Relaxed surfaces of LaPb2IO3 (P21/m)

Miller indices refer to the conventional cell with roughly a = 8.2 Å, b = 4.1 Å, c = 17.8 Å, beta = 90.2°. A slab's termination, or an adsorbate's site, needn't be the most stable one. Unless it was free, the lattice is the bulk crystal's, which may come from another functional.

A (001) slab (4 I, 4 La, 12 O and 8 Pb atoms), relaxed in r2SCAN+rVV10:
28
Lattice="4.051 0 0 0 8.2735 0 0 0 31.1401" pbc="T T F"
Pb 1.013 1.07 7.594
Pb 1.013 5.098 7.597
O 3.038 1.015 8.749
O 1.013 3.083 8.687
O 1.013 7.221 8.741
O 3.038 5.153 8.754
Pb 3.038 3.082 9.937
La 3.038 7.223 9.871
I 1.013 0.85 12.145
I 1.013 5.308 12.148
Pb 3.038 3.14 14.394
La 3.038 7.215 14.408
O 3.038 5.18 15.503
O 1.013 7.287 15.535
O 3.038 0.986 15.605
O 1.013 3.093 15.638
La 1.013 1.059 16.732
Pb 1.013 5.133 16.746
I 3.038 2.965 18.993
I 3.038 7.423 18.996
Pb 1.013 5.192 21.204
La 1.013 1.051 21.269
O 3.038 1.052 22.399
O 1.013 3.121 22.386
O 1.013 7.258 22.391
O 3.038 5.191 22.453
Pb 3.038 3.176 23.543
Pb 3.038 7.203 23.547

A (001) slab (8 I, 8 La, 24 O and 16 Pb atoms), relaxed in r2SCAN+rVV10 with the first 32 atoms held:
56
Lattice="4.051 0 0 0 8.2735 0 0 0 48.9871" pbc="T T F"
O 3.038 5.171 15.523
O 3.038 0.991 15.585
O 1.013 3.103 15.617
O 1.013 7.283 15.555
La 1.013 1.07 16.688
Pb 1.013 5.12 16.747
I 3.038 2.949 18.895
I 3.038 7.434 18.89
Pb 1.013 5.194 20.989
La 1.013 1.04 21.109
O 3.038 1.049 22.212
O 1.013 3.126 22.17
O 3.038 5.187 22.214
O 1.013 7.244 22.186
Pb 3.038 3.189 23.294
Pb 3.038 7.181 23.32
Pb 1.013 1.121 25.667
Pb 1.013 5.112 25.693
O 3.038 1.057 26.801
O 1.013 3.114 26.773
O 3.038 5.175 26.817
O 1.013 7.252 26.775
La 3.038 7.261 27.878
Pb 3.038 3.107 27.998
I 1.013 0.867 30.097
I 1.013 5.352 30.092
Pb 3.038 3.181 32.24
La 3.038 7.231 32.299
O 3.038 1.018 33.432
O 3.038 5.198 33.37
O 1.013 7.31 33.402
O 1.013 3.13 33.464
Pb 1.013 1.071 7.6
Pb 1.013 5.097 7.605
O 1.013 3.083 8.694
O 1.013 7.222 8.748
O 3.038 1.015 8.755
O 3.038 5.153 8.762
Pb 3.038 3.081 9.944
La 3.038 7.224 9.879
I 1.013 0.847 12.155
I 1.013 5.308 12.151
Pb 3.038 3.15 14.378
La 3.038 7.202 14.422
La 1.013 1.099 34.565
Pb 1.013 5.151 34.609
I 3.038 2.993 36.836
I 3.038 7.454 36.832
Pb 1.013 5.22 39.043
La 1.013 1.077 39.108
O 3.038 1.079 40.239
O 1.013 3.148 40.225
O 1.013 7.286 40.232
O 3.038 5.218 40.293
Pb 3.038 3.204 41.382
Pb 3.038 7.23 41.387
